Relaxed surfaces of HgAu7 (P-6m2)

Miller indices refer to the conventional cell with roughly a = 5.8 Å, c = 4.8 Å. A slab's termination, or an adsorbate's site, needn't be the most stable one. Unless it was free, the lattice is the bulk crystal's, which may come from another functional.

A (10-10) slab (21 Au and 3 Hg atoms), relaxed in r2SCAN with the first 8 atoms held:
24
Lattice="4.8706 0 0 0 5.8338 0 0 0 27.6948" pbc="T T F"
Au 0 0 12.162
Hg 0 2.917 12.164
Au 2.435 1.445 13.014
Au 2.435 4.389 13.014
Au 0 1.46 14.692
Au 0 4.373 14.692
Au 2.435 0 15.517
Au 2.435 2.917 15.533
Hg 0 0 6.991
Au 0 2.917 7.301
Au 2.435 1.471 7.825
Au 2.435 4.363 7.825
Au 0 1.428 9.692
Au 0 4.406 9.692
Au 2.435 0 10.436
Au 2.435 2.917 10.42
Au 0 2.917 17.245
Hg 0 0 17.412
Au 2.435 1.477 17.968
Au 2.435 4.357 17.968
Au 0 1.466 20.144
Au 0 4.367 20.144
Au 2.435 0 20.394
Au 2.435 2.917 20.401

A (10-10) slab (21 Au and 3 Hg atoms), relaxed in r2SCAN with the first 8 atoms held:
24
Lattice="4.8706 0 0 0 5.8338 0 0 0 27.6993" pbc="T T F"
Au 0 1.46 12.162
Au 0 4.373 12.162
Au 2.435 0 12.987
Au 2.435 2.917 13.003
Hg 0 0 14.687
Au 0 2.917 14.685
Au 2.435 1.472 15.537
Au 2.435 4.362 15.537
Au 0 1.454 7.238
Au 0 4.38 7.238
Au 2.435 2.917 7.496
Au 2.435 0 7.719
Au 0 0 9.705
Hg 0 2.917 9.671
Au 2.435 1.449 10.443
Au 2.435 4.385 10.443
Au 0 1.478 17.302
Au 0 4.356 17.302
Au 2.435 2.917 17.948
Au 2.435 0 17.984
Au 0 0 19.839
Au 2.435 1.451 20.427
Au 2.435 4.383 20.427
Hg 0 2.917 20.711

A (0001) slab (21 Au and 3 Hg atoms), relaxed in r2SCAN with the first 8 atoms held:
24
Lattice="5.8338 0 0 -2.9169 5.0522 0 0 0 26.3965" pbc="T T F"
Hg 0 0 11.981
Au 2.917 0.002 11.981
Au 1.46 2.525 11.981
Au 4.373 2.525 11.981
Au 0 1.7 14.416
Au 2.917 1.684 14.416
Au -1.445 4.202 14.416
Au 1.445 4.202 14.416
Hg 0 0 6.579
Au 2.917 0 7.165
Au -1.459 2.526 7.165
Au 1.459 2.526 7.165
Au 0 1.683 9.556
Au 2.917 1.684 9.59
Au -1.459 4.211 9.556
Au 1.459 4.211 9.556
Au -1.456 2.527 16.813
Au 1.456 2.527 16.813
Au 0 5.049 16.813
Hg 0 0 16.857
Au 2.917 1.684 19.223
Au 0 1.694 19.296
Au -1.45 4.205 19.296
Au 1.45 4.205 19.296

A (11-20) slab (28 Au and 4 Hg atoms), relaxed in r2SCAN:
32
Lattice="4.8706 0 0 0 10.1044 0 0 0 25.9151" pbc="T T F"
Au 2.435 6.031 7.376
Au 0 7.414 7.539
Hg 0 4.551 7.553
Au 2.435 8.539 8.514
Au 2.435 3.529 8.567
Au 0 9.958 8.701
Au 2.435 0.979 9.621
Au 0 2.472 9.681
Au 2.435 6.022 10.25
Au 0 7.541 10.313
Au 0 4.9 11.165
Au 2.435 3.399 11.427
Hg 0 0.06 11.603
Au 2.435 8.535 11.567
Au 0 2.585 12.794
Au 2.435 0.941 12.855
Au 2.435 5.993 13.06
Au 0 7.637 13.121
Au 2.435 3.483 14.348
Hg 0 5.113 14.312
Au 2.435 8.451 14.488
Au 0 9.952 14.75
Au 0 2.488 15.602
Au 2.435 0.97 15.665
Au 0 7.524 16.234
Au 2.435 6.032 16.295
Au 0 4.906 17.214
Au 2.435 8.581 17.348
Au 2.435 3.487 17.402
Au 0 2.362 18.376
Hg 0 9.603 18.362
Au 2.435 0.979 18.539

A (10-13) slab (98 Au and 14 Hg atoms), relaxed in r2SCAN with the first 40 atoms held:
112
Lattice="5.8338 0 0 0 31.8399 0 0 0 25.0398" pbc="T T F"
Hg 0 1.49 10.974
Au 2.917 1.492 10.973
Au 0 17.412 10.973
Hg 2.917 17.41 10.974
Au 0 8.648 11.231
Au 2.917 8.664 11.227
Au 0 24.584 11.227
Au 2.917 24.568 11.231
Au 1.46 15.004 11.747
Au 4.373 15.004 11.747
Au 1.456 30.924 11.747
Au 4.377 30.924 11.747
Au 1.445 6.236 12.007
Au 4.389 6.236 12.007
Au 1.472 22.156 12.007
Au 4.362 22.156 12.007
Hg 0 12.6 12.52
Au 2.917 12.602 12.519
Au 0 28.522 12.519
Hg 2.917 28.52 12.52
Au 2.917 3.839 12.777
Au 0 3.854 12.772
Au 0 19.758 12.777
Au 2.917 19.774 12.772
Au 1.456 10.194 13.293
Au 4.377 10.194 13.293
Au 1.46 26.114 13.293
Au 4.373 26.114 13.293
Au 1.472 1.426 13.552
Au 4.362 1.426 13.552
Au 1.445 17.346 13.552
Au 4.389 17.346 13.552
Au 0 7.792 14.065
Hg 2.917 7.79 14.065
Hg 0 23.71 14.065
Au 2.917 23.712 14.065
Au 2.917 14.949 14.323
Au 0 14.964 14.318
Au 0 30.868 14.323
Au 2.917 30.884 14.318
Hg 2.917 26.577 7.202
Au 1.46 29.028 7.371
Au 4.373 29.028 7.371
Au 1.405 4.327 7.552
Au 4.428 4.327 7.552
Hg 2.917 6.594 7.637
Hg 0 11.002 7.589
Au 1.509 20.17 7.564
Au 4.325 20.17 7.564
Hg 0 22.447 7.744
Au 0 26.724 7.883
Au 0 2.013 8.094
Au 2.917 10.898 8.098
Au 0 17.902 8.143
Au 2.917 17.852 8.077
Au 2.917 2.076 8.185
Au 1.467 31.581 8.643
Au 4.367 31.581 8.643
Au 1.416 8.616 8.73
Au 4.418 8.616 8.73
Au 1.497 24.545 8.725
Au 4.336 24.545 8.725
Au 1.454 15.642 8.868
Au 4.38 15.642 8.868
Au 2.917 22.155 9.335
Au 0 6.252 9.356
Au 0 13.364 9.552
Au 2.917 13.362 9.553
Au 0 29.384 9.781
Au 2.917 29.39 9.76
Au 1.486 3.966 10.3
Au 4.348 3.966 10.3
Au 1.429 19.883 10.308
Au 4.405 19.883 10.308
Au 1.461 26.954 10.447
Au 4.373 26.954 10.447
Au 1.448 11.07 10.498
Au 4.386 11.07 10.498
Au 1.42 5.25 14.761
Au 4.413 5.25 14.761
Au 1.494 21.157 14.765
Au 4.34 21.157 14.765
Au 1.46 12.595 15.006
Au 4.374 12.595 15.006
Au 1.463 28.545 15.244
Au 4.371 28.545 15.244
Au 2.917 3.026 15.679
Au 0 18.93 15.678
Au 2.917 26.239 15.874
Au 0 26.276 15.937
Au 0 10.314 16.003
Au 2.917 10.337 16.033
Au 1.474 0.727 16.338
Au 4.36 0.727 16.338
Au 1.444 16.609 16.331
Au 4.39 16.609 16.331
Au 1.471 8.057 16.7
Au 4.363 8.057 16.7
Au 1.449 24.034 16.687
Au 4.385 24.034 16.687
Hg 2.917 18.993 16.826
Hg 0 3.065 16.9
Au 0 30.272 17.044
Au 2.917 5.672 17.073
Au 0 21.65 17.057
Au 2.917 21.738 17.145
Au 0 5.78 17.167
Au 2.917 14.41 17.196
Hg 2.917 30.23 17.447
Au 1.44 12.125 17.743
Au 4.393 12.125 17.743
Hg 0 14.592 17.811

A (10-10) slab (14 Au and 2 Hg atoms), relaxed in r2SCAN with the first 8 atoms held:
16
Lattice="4.8706 0 0 0 5.8338 0 0 0 22.6426" pbc="T T F"
Au 0 1.456 9.64
Au 0 4.377 9.64
Au 2.435 0 10.48
Au 2.435 2.917 10.464
Au 0 0 12.162
Hg 0 2.917 12.164
Au 2.435 1.445 13.014
Au 2.435 4.389 13.014
Hg 0 0 6.935
Au 0 2.917 7.226
Au 2.435 1.473 7.897
Au 2.435 4.36 7.897
Au 0 1.455 14.992
Au 0 4.379 14.992
Au 2.435 0 15.425
Au 2.435 2.917 15.414

A (10-10) slab (14 Au and 2 Hg atoms), relaxed in r2SCAN with the first 8 atoms held:
16
Lattice="4.8706 0 0 0 5.8338 0 0 0 22.6426" pbc="T T F"
Hg 0 0 5.685
Au 0 2.917 5.976
Au 2.435 1.473 6.647
Au 2.435 4.36 6.647
Au 0 1.456 8.39
Au 0 4.377 8.39
Au 2.435 0 9.23
Au 2.435 2.917 9.214
Au 0 0 10.907
Hg 0 2.917 11.121
Au 2.435 1.436 11.683
Au 2.435 4.398 11.683
Au 0 1.449 13.865
Au 0 4.385 13.865
Au 2.435 0 14.126
Au 2.435 2.917 14.113

A (10-10) slab (14 Au and 2 Hg atoms), relaxed in r2SCAN with the first 8 atoms held:
16
Lattice="4.8706 0 0 0 5.8338 0 0 0 22.6426" pbc="T T F"
Au 2.435 0 5.967
Au 2.435 2.917 5.978
Au 0 1.455 6.401
Au 0 4.379 6.401
Au 2.435 1.445 8.378
Au 2.435 4.389 8.378
Au 0 0 9.23
Hg 0 2.917 9.228
Au 2.435 0 10.91
Au 2.435 2.917 10.928
Au 0 1.423 11.743
Au 0 4.41 11.743
Au 2.435 1.474 13.49
Au 2.435 4.36 13.49
Au 0 2.917 14.135
Hg 0 0 14.46

A (10-10) slab with H added as an adsorbate (28 Au, 1 H and 4 Hg atoms), relaxed in r2SCAN with the first 16 atoms held:
33
Lattice="4.8706 5.8338 0 -4.8706 5.8338 0 0 0 22.6426" pbc="T T F"
Au -2.435 2.917 5.978
Au 2.435 2.917 5.978
Au -2.435 5.834 5.967
Au 2.435 5.834 5.967
Au 0 1.455 6.401
Au 0 4.379 6.401
Au 0 7.289 6.401
Au 0 10.212 6.401
Au -2.435 4.389 8.378
Au 2.435 4.389 8.378
Au -2.435 7.278 8.378
Au 2.435 7.278 8.378
Au 0 0 9.23
Hg 0 2.917 9.228
Au 0 5.834 9.23
Hg 0 8.751 9.228
Au -2.435 5.834 10.888
Au 2.435 5.834 10.888
Au -2.426 8.751 10.935
Au 2.426 8.751 10.935
Au 0 7.224 11.716
Au 0 10.277 11.716
Au 0 1.477 11.806
Au 0 4.357 11.806
Au -2.46 4.376 13.464
Au 2.46 4.376 13.464
Au -2.41 7.292 13.464
Au 2.41 7.292 13.464
Au 0 8.751 14.094
Au 0 2.917 14.258
Hg 0 5.872 14.467
Hg 0 11.63 14.467
H 0 2.917 15.851

A (10-10) slab with O added as an adsorbate (28 Au, 4 Hg and 1 O atoms), relaxed in r2SCAN with the first 16 atoms held:
33
Lattice="4.8706 5.8338 0 -4.8706 5.8338 0 0 0 22.6426" pbc="T T F"
Au -2.435 2.917 5.978
Au 2.435 2.917 5.978
Au -2.435 5.834 5.967
Au 2.435 5.834 5.967
Au 0 1.455 6.401
Au 0 4.379 6.401
Au 0 7.289 6.401
Au 0 10.212 6.401
Au -2.435 4.389 8.378
Au 2.435 4.389 8.378
Au -2.435 7.278 8.378
Au 2.435 7.278 8.378
Au 0 0 9.23
Hg 0 2.917 9.228
Au 0 5.834 9.23
Hg 0 8.751 9.228
Au -2.43 2.927 10.936
Au -2.438 5.832 10.883
Au 2.452 5.834 10.87
Au -2.423 8.718 10.895
Au 0.078 7.258 11.731
Au 0.012 1.448 11.822
Au -0.059 4.381 11.769
Au -0.072 10.298 11.789
Au 2.356 4.323 13.392
Au -2.547 4.377 13.443
Au -2.467 7.274 13.434
Au 2.339 7.272 13.436
Au -0.113 8.698 14.137
Au 0.064 3.08 14.271
Hg -0.102 5.864 14.451
Hg 0.13 11.391 14.703
O -1.064 1.472 15.054

A (10-10) slab with O added as an adsorbate (28 Au, 4 Hg and 1 O atoms), relaxed in r2SCAN with the first 16 atoms held:
33
Lattice="4.8706 5.8338 0 -4.8706 5.8338 0 0 0 22.6426" pbc="T T F"
Au -2.435 2.917 5.978
Au 2.435 2.917 5.978
Au -2.435 5.834 5.967
Au 2.435 5.834 5.967
Au 0 1.455 6.401
Au 0 4.379 6.401
Au 0 7.289 6.401
Au 0 10.212 6.401
Au -2.435 4.389 8.378
Au 2.435 4.389 8.378
Au -2.435 7.278 8.378
Au 2.435 7.278 8.378
Au 0 0 9.23
Hg 0 2.917 9.228
Au 0 5.834 9.23
Hg 0 8.751 9.228
Au 2.411 2.947 10.933
Au -2.442 5.834 10.888
Au 2.41 5.834 10.888
Au 2.411 8.721 10.933
Au -0.04 1.393 11.729
Au -0.04 10.274 11.729
Au -0.009 4.424 11.774
Au -0.009 7.244 11.774
Au -2.424 4.205 13.354
Au -2.424 7.463 13.354
Au 2.355 4.417 13.536
Au 2.355 7.251 13.536
Au -0.03 2.807 14.091
Au -0.03 8.86 14.091
Hg 0.168 5.834 14.628
O -2.037 5.834 14.729
Hg 4.74 5.834 14.676

A (10-10) slab with O added as an adsorbate (28 Au, 4 Hg and 1 O atoms), relaxed in r2SCAN with the first 16 atoms held:
33
Lattice="4.8706 5.8338 0 -4.8706 5.8338 0 0 0 22.6426" pbc="T T F"
Au -2.435 2.917 5.978
Au 2.435 2.917 5.978
Au -2.435 5.834 5.967
Au 2.435 5.834 5.967
Au 0 1.455 6.401
Au 0 4.379 6.401
Au 0 7.289 6.401
Au 0 10.212 6.401
Au -2.435 4.389 8.378
Au 2.435 4.389 8.378
Au -2.435 7.278 8.378
Au 2.435 7.278 8.378
Au 0 0 9.23
Hg 0 2.917 9.228
Au 0 5.834 9.23
Hg 0 8.751 9.228
Au 2.435 2.961 10.914
Au -2.435 5.833 10.878
Au 2.435 5.833 10.901
Au 2.435 8.706 10.914
Au -0.03 1.4 11.762
Au 0.03 4.434 11.763
Au 0.03 7.234 11.762
Au -0.03 10.268 11.763
Au -2.435 4.181 13.303
Au -2.435 7.485 13.303
Au 2.435 4.437 13.571
Au 2.435 7.229 13.572
Au 0 2.916 14.098
Au 0 8.75 14.098
O -2.435 5.833 14.7
Hg 0.047 5.833 14.661
Hg 4.824 5.833 14.661

A (10-10) slab (28 Au and 4 Hg atoms), relaxed in r2SCAN with the first 16 atoms held:
32
Lattice="4.8706 5.8338 0 -4.8706 5.8338 0 0 0 22.6426" pbc="T T F"
Au -2.435 2.917 5.978
Au 2.435 2.917 5.978
Au -2.435 5.834 5.967
Au 2.435 5.834 5.967
Au 0 1.455 6.401
Au 0 4.379 6.401
Au 0 7.289 6.401
Au 0 10.212 6.401
Au -2.435 4.389 8.378
Au 2.435 4.389 8.378
Au -2.435 7.278 8.378
Au 2.435 7.278 8.378
Au 0 0 9.23
Hg 0 2.917 9.228
Au 0 5.834 9.23
Hg 0 8.751 9.228
Au -2.437 5.831 10.922
Au 2.434 5.831 10.92
Au -2.437 8.746 10.934
Au 2.434 8.748 10.934
Au -0.002 1.42 11.74
Au -0.002 4.41 11.739
Au -0.003 7.254 11.738
Au -0.003 10.242 11.74
Au -2.44 4.352 13.512
Au 2.432 4.355 13.509
Au -2.44 7.304 13.514
Au 2.433 7.302 13.509
Au -0.004 2.914 14.124
Au -0.004 8.745 14.124
Hg -0.006 5.83 14.458
Hg 4.867 5.829 14.457

A (0001) slab (14 Au and 2 Hg atoms), relaxed in r2SCAN with the first 8 atoms held:
16
Lattice="5.8338 0 0 -2.9169 5.0522 0 0 0 21.5259" pbc="T T F"
Hg 0 0 5.313
Au -1.457 2.527 5.898
Au 1.457 2.527 5.898
Au 0 5.051 5.898
Au 0 1.7 8.295
Au 2.917 1.684 8.295
Au -1.445 4.202 8.295
Au 1.445 4.202 8.295
Hg 0 0 10.692
Au 2.917 0 10.718
Au -1.458 2.526 10.718
Au 1.458 2.526 10.718
Au 2.917 1.684 13.143
Au 0 1.682 13.182
Au -1.46 4.211 13.182
Au 1.46 4.211 13.182

A (0001) slab (14 Au and 2 Hg atoms), relaxed in r2SCAN with the first 8 atoms held:
16
Lattice="5.8338 0 0 -2.9169 5.0522 0 0 0 21.5259" pbc="T T F"
Au 0 1.683 5.822
Au -1.459 4.21 5.822
Au 1.459 4.21 5.822
Au 2.917 1.684 5.868
Hg 0 0 8.295
Au 2.917 0.002 8.295
Au 1.46 2.525 8.295
Au 4.373 2.525 8.295
Au 0 1.68 10.72
Au 2.917 1.684 10.694
Au -1.462 4.212 10.72
Au 1.462 4.212 10.72
Au 2.917 0 13.105
Au -1.458 2.526 13.105
Au 1.458 2.526 13.105
Hg 0 0 13.699

A (0001) slab with H added as an adsorbate (42 Au, 1 H and 6 Hg atoms), relaxed in r2SCAN with the first 24 atoms held:
49
Lattice="0 10.1044 0 -8.7507 5.0522 0 0 0 21.5259" pbc="T T F"
Hg 0 0 5.313
Hg -2.917 5.052 5.313
Hg -5.834 10.104 5.313
Au -4.377 2.527 5.898
Au -1.457 2.527 5.898
Au -5.834 5.051 5.898
Au 0 5.051 5.898
Au -7.293 7.579 5.898
Au -4.374 7.579 5.898
Au -1.46 7.579 5.898
Au -2.917 10.103 5.898
Au -7.291 12.631 5.898
Au -2.917 1.684 8.295
Au 0 1.7 8.295
Au -7.278 4.202 8.295
Au -4.389 4.202 8.295
Au -1.445 4.202 8.295
Au -5.834 6.736 8.295
Au 0 6.736 8.295
Au -2.917 6.752 8.295
Au -7.306 9.254 8.295
Au -4.362 9.254 8.295
Au -1.472 9.254 8.295
Au -5.834 11.804 8.295
Hg 0 0 10.724
Au -4.373 2.525 10.716
Hg -2.917 5.052 10.709
Au 0 5.055 10.716
Au -4.378 7.577 10.716
Hg -5.834 10.104 10.709
Au -1.447 2.515 10.753
Au -5.849 5.048 10.753
Au -7.303 7.567 10.753
Au -1.455 7.593 10.753
Au -2.902 10.1 10.753
Au -7.296 12.645 10.753
Au -2.945 1.7 13.159
Au -4.37 4.217 13.2
Au -1.467 4.211 13.2
Au -2.913 6.728 13.2
Au 0 6.704 13.159
Au -5.806 6.752 13.159
Au -7.284 9.263 13.2
Au -4.38 9.269 13.2
Au -5.837 11.78 13.2
Au 0 1.753 13.29
Au -7.232 4.176 13.29
Au -1.518 9.228 13.29
H 0 0 13.995

A (0001) slab with H added as an adsorbate (42 Au, 1 H and 6 Hg atoms), relaxed in r2SCAN with the first 24 atoms held:
49
Lattice="0 10.1044 0 -8.7507 5.0522 0 0 0 21.5259" pbc="T T F"
Hg 0 0 5.313
Hg -2.917 5.052 5.313
Hg -5.834 10.104 5.313
Au -4.377 2.527 5.898
Au -1.457 2.527 5.898
Au -5.834 5.051 5.898
Au 0 5.051 5.898
Au -7.293 7.579 5.898
Au -4.374 7.579 5.898
Au -1.46 7.579 5.898
Au -2.917 10.103 5.898
Au -7.291 12.631 5.898
Au -2.917 1.684 8.295
Au 0 1.7 8.295
Au -7.278 4.202 8.295
Au -4.389 4.202 8.295
Au -1.445 4.202 8.295
Au -5.834 6.736 8.295
Au 0 6.736 8.295
Au -2.917 6.752 8.295
Au -7.306 9.254 8.295
Au -4.362 9.254 8.295
Au -1.472 9.254 8.295
Au -5.834 11.804 8.295
Hg -0.015 0.008 10.737
Au -1.466 2.522 10.741
Au -5.835 5.051 10.73
Hg -2.919 5.056 10.71
Au -0.004 5.053 10.726
Au -4.378 7.581 10.726
Hg -5.838 10.104 10.71
Au -2.917 10.113 10.741
Au -7.292 12.632 10.73
Au -4.364 2.52 10.758
Au -7.311 7.569 10.757
Au -1.459 7.6 10.757
Au -2.961 1.709 13.242
Au -7.25 4.186 13.178
Au -4.359 4.212 13.213
Au -1.445 4.221 13.185
Au -5.804 6.724 13.168
Au -2.912 6.719 13.204
Au -4.378 9.246 13.185
Au -7.275 9.266 13.204
Au -8.725 11.769 13.168
Au -5.828 11.774 13.213
Au -8.662 6.773 13.286
Au -1.446 9.167 13.286
H -1.407 0.812 13.931

A (0001) slab with H added as an adsorbate (42 Au, 1 H and 6 Hg atoms), relaxed in r2SCAN with the first 24 atoms held:
49
Lattice="0 10.1044 0 -8.7507 5.0522 0 0 0 21.5259" pbc="T T F"
Hg 0 0 5.313
Hg -2.917 5.052 5.313
Hg -5.834 10.104 5.313
Au -4.377 2.527 5.898
Au -1.457 2.527 5.898
Au -5.834 5.051 5.898
Au 0 5.051 5.898
Au -7.293 7.579 5.898
Au -4.374 7.579 5.898
Au -1.46 7.579 5.898
Au -2.917 10.103 5.898
Au -7.291 12.631 5.898
Au -2.917 1.684 8.295
Au 0 1.7 8.295
Au -7.278 4.202 8.295
Au -4.389 4.202 8.295
Au -1.445 4.202 8.295
Au -5.834 6.736 8.295
Au 0 6.736 8.295
Au -2.917 6.752 8.295
Au -7.306 9.254 8.295
Au -4.362 9.254 8.295
Au -1.472 9.254 8.295
Au -5.834 11.804 8.295
Au -4.37 2.523 10.717
Hg -8.745 5.049 10.707
Hg -2.933 5.036 10.745
Au -0.004 5.05 10.721
Au -7.29 7.578 10.724
Au -4.376 7.583 10.721
Au -1.457 7.576 10.724
Hg -5.828 10.126 10.745
Au -1.472 2.521 10.759
Au -5.82 5.035 10.758
Au -2.919 10.118 10.759
Au -7.271 12.627 10.758
Au -0.002 1.696 13.195
Au -7.317 4.225 13.196
Au -1.433 4.23 13.202
Au -5.846 6.738 13.162
Au -2.916 6.74 13.2
Au -0.008 6.746 13.162
Au -4.38 9.23 13.202
Au -7.295 9.26 13.2
Au -1.47 9.258 13.195
Au -2.876 1.66 13.257
Au -4.381 4.275 13.322
Au -5.893 11.761 13.322
H -4.381 2.529 14.01

A (0001) slab with H added as an adsorbate (42 Au, 1 H and 6 Hg atoms), relaxed in r2SCAN with the first 24 atoms held:
49
Lattice="0 10.1044 0 -8.7507 5.0522 0 0 0 21.5259" pbc="T T F"
Au 0 1.683 5.822
Au -7.293 4.21 5.822
Au -4.375 4.21 5.822
Au -1.459 4.21 5.822
Au -2.917 6.736 5.822
Au -7.292 9.263 5.822
Au -4.376 9.263 5.822
Au -1.458 9.263 5.822
Au -5.834 11.788 5.822
Au -2.917 1.684 5.868
Au -5.834 6.736 5.868
Au 0 6.736 5.868
Hg 0 0 8.295
Au -4.373 2.525 8.295
Au -1.46 2.525 8.295
Au -5.834 5.054 8.295
Hg -2.917 5.052 8.295
Au 0 5.054 8.295
Au -7.29 7.577 8.295
Au -4.377 7.577 8.295
Au -1.456 7.577 8.295
Hg -5.834 10.104 8.295
Au -2.917 10.107 8.295
Au -7.294 12.629 8.295
Au -2.907 1.683 10.691
Au -7.292 4.21 10.747
Au -4.367 4.218 10.731
Au -1.455 4.208 10.745
Au -5.847 6.744 10.745
Au -2.92 6.725 10.731
Au -4.376 9.262 10.747
Au -1.454 9.266 10.736
Au -8.745 11.781 10.691
Au -5.835 11.783 10.736
Au -8.716 6.745 10.805
Au -7.282 9.228 10.805
Au -4.367 2.543 13.132
Au -1.504 2.539 13.129
Au -5.815 5.007 13.121
Au -0.034 5.085 13.129
Au -4.327 7.585 13.121
Au -1.469 7.563 13.132
Au -2.917 10.119 13.13
Au -7.305 12.623 13.13
Au -7.28 7.571 13.226
Hg -0.033 10.056 13.623
Hg -5.808 10.157 13.623
Hg -2.925 5.057 13.715
H -7.157 7.5 14.81

A (0001) slab with O added as an adsorbate (42 Au, 6 Hg and 1 O atoms), relaxed in r2SCAN with the first 24 atoms held:
49
Lattice="0 10.1044 0 -8.7507 5.0522 0 0 0 21.5259" pbc="T T F"
Au 0 1.683 5.822
Au -7.293 4.21 5.822
Au -4.375 4.21 5.822
Au -1.459 4.21 5.822
Au -2.917 6.736 5.822
Au -7.292 9.263 5.822
Au -4.376 9.263 5.822
Au -1.458 9.263 5.822
Au -5.834 11.788 5.822
Au -2.917 1.684 5.868
Au -5.834 6.736 5.868
Au 0 6.736 5.868
Hg 0 0 8.295
Au -4.373 2.525 8.295
Au -1.46 2.525 8.295
Au -5.834 5.054 8.295
Hg -2.917 5.052 8.295
Au 0 5.054 8.295
Au -7.29 7.577 8.295
Au -4.377 7.577 8.295
Au -1.456 7.577 8.295
Hg -5.834 10.104 8.295
Au -2.917 10.107 8.295
Au -7.294 12.629 8.295
Au -2.914 1.683 10.742
Au -7.316 4.224 10.746
Au -4.388 4.226 10.712
Au -5.853 6.727 10.671
Au -2.921 6.759 10.698
Au -0.001 6.757 10.671
Au -7.314 9.255 10.698
Au -5.854 11.791 10.712
Au -0.022 1.66 10.798
Au -1.468 4.194 10.759
Au -4.366 9.279 10.759
Au -1.448 9.294 10.798
Au -4.422 2.553 13.047
Au -5.833 5.055 13.148
Au -4.423 7.518 13.104
Au -1.472 7.544 13.077
Au -7.269 7.607 13.077
Au -8.723 10.176 13.104
Au -7.294 12.629 13.148
Au -1.431 2.742 13.166
Au -3.09 9.973 13.166
Hg -2.958 5.096 13.607
Hg -5.893 10.118 13.607
Hg -8.496 4.905 13.909
O -1.578 0.911 14.266

A (0001) slab with O added as an adsorbate (42 Au, 6 Hg and 1 O atoms), relaxed in r2SCAN with the first 24 atoms held:
49
Lattice="0 10.1044 0 -8.7507 5.0522 0 0 0 21.5259" pbc="T T F"
Hg 0 0 5.313
Hg -2.917 5.052 5.313
Hg -5.834 10.104 5.313
Au -4.377 2.527 5.898
Au -1.457 2.527 5.898
Au -5.834 5.051 5.898
Au 0 5.051 5.898
Au -7.293 7.579 5.898
Au -4.374 7.579 5.898
Au -1.46 7.579 5.898
Au -2.917 10.103 5.898
Au -7.291 12.631 5.898
Au -2.917 1.684 8.295
Au 0 1.7 8.295
Au -7.278 4.202 8.295
Au -4.389 4.202 8.295
Au -1.445 4.202 8.295
Au -5.834 6.736 8.295
Au 0 6.736 8.295
Au -2.917 6.752 8.295
Au -7.306 9.254 8.295
Au -4.362 9.254 8.295
Au -1.472 9.254 8.295
Au -5.834 11.804 8.295
Au -1.446 2.535 10.697
Hg -8.74 5.049 10.679
Hg -2.928 5.049 10.679
Au -1.471 7.587 10.697
Au -7.295 12.609 10.701
Au -4.373 12.609 10.701
Au -5.834 5.069 10.762
Au -7.275 7.586 10.767
Au -4.393 7.586 10.767
Au -8.733 10.091 10.765
Hg -5.834 10.074 10.774
Au -2.935 10.091 10.765
Au 0 1.713 13.127
Au -2.917 6.766 13.127
Au -5.834 11.831 13.13
Au -2.848 1.765 13.162
Au -4.362 4.155 13.193
Au -1.54 4.28 13.194
Au -5.834 6.528 13.236
Au -0.068 6.817 13.162
Au -1.377 9.332 13.194
Au -7.306 14.259 13.193
Au -7.527 9.416 13.318
Au -4.141 9.416 13.318
O -5.834 8.458 14.143

A (0001) slab with O added as an adsorbate (42 Au, 6 Hg and 1 O atoms), relaxed in r2SCAN with the first 24 atoms held:
49
Lattice="0 10.1044 0 -8.7507 5.0522 0 0 0 21.5259" pbc="T T F"
Hg 0 0 5.313
Hg -2.917 5.052 5.313
Hg -5.834 10.104 5.313
Au -4.377 2.527 5.898
Au -1.457 2.527 5.898
Au -5.834 5.051 5.898
Au 0 5.051 5.898
Au -7.293 7.579 5.898
Au -4.374 7.579 5.898
Au -1.46 7.579 5.898
Au -2.917 10.103 5.898
Au -7.291 12.631 5.898
Au -2.917 1.684 8.295
Au 0 1.7 8.295
Au -7.278 4.202 8.295
Au -4.389 4.202 8.295
Au -1.445 4.202 8.295
Au -5.834 6.736 8.295
Au 0 6.736 8.295
Au -2.917 6.752 8.295
Au -7.306 9.254 8.295
Au -4.362 9.254 8.295
Au -1.472 9.254 8.295
Au -5.834 11.804 8.295
Au -4.353 2.513 10.694
Hg -2.917 5.052 10.686
Au 0 5.078 10.694
Au -4.397 7.566 10.694
Hg -5.834 10.104 10.686
Au -1.433 2.513 10.755
Au -5.858 5.037 10.755
Au -7.318 7.565 10.755
Au -1.46 7.607 10.755
Au -2.893 10.089 10.755
Au -7.291 12.659 10.755
Hg 0 0 10.863
Au -2.91 1.68 13.125
Au -5.841 6.732 13.125
Au 0 6.744 13.125
Au -4.294 4.167 13.18
Au -1.461 4.302 13.18
Au -2.995 6.688 13.18
Au -4.456 9.219 13.18
Au -7.289 9.354 13.18
Au -5.756 11.74 13.18
Au 0 1.984 13.414
Au -7.033 4.06 13.414
Au -1.718 9.112 13.414
O 0 0 14.141

A (0001) slab (42 Au and 6 Hg atoms), relaxed in r2SCAN with the first 24 atoms held:
48
Lattice="0 10.1044 0 -8.7507 5.0522 0 0 0 21.5259" pbc="T T F"
Au 0 1.683 5.822
Au -7.293 4.21 5.822
Au -4.375 4.21 5.822
Au -1.459 4.21 5.822
Au -2.917 6.736 5.822
Au -7.292 9.263 5.822
Au -4.376 9.263 5.822
Au -1.458 9.263 5.822
Au -5.834 11.788 5.822
Au -2.917 1.684 5.868
Au -5.834 6.736 5.868
Au 0 6.736 5.868
Hg 0 0 8.295
Au -4.373 2.525 8.295
Au -1.46 2.525 8.295
Au -5.834 5.054 8.295
Hg -2.917 5.052 8.295
Au 0 5.054 8.295
Au -7.29 7.577 8.295
Au -4.377 7.577 8.295
Au -1.456 7.577 8.295
Hg -5.834 10.104 8.295
Au -2.917 10.107 8.295
Au -7.294 12.629 8.295
Au -2.92 1.686 10.712
Au -0.003 1.682 10.745
Au -7.301 4.215 10.738
Au -4.378 4.214 10.743
Au -1.465 4.215 10.74
Au -5.837 6.739 10.709
Au -2.921 6.732 10.744
Au -0.004 6.738 10.709
Au -7.291 9.268 10.744
Au -4.383 9.265 10.74
Au -1.459 9.266 10.745
Au -5.838 11.789 10.743
Au -4.377 2.527 13.124
Au -1.459 2.53 13.127
Au -5.842 5.059 13.125
Au -0.002 5.056 13.132
Au -7.294 7.583 13.13
Au -4.38 7.578 13.132
Au -1.464 7.578 13.13
Au -2.92 10.103 13.127
Au -7.302 12.634 13.125
Hg -0.003 0.002 13.685
Hg -2.921 5.049 13.674
Hg -5.833 10.11 13.674
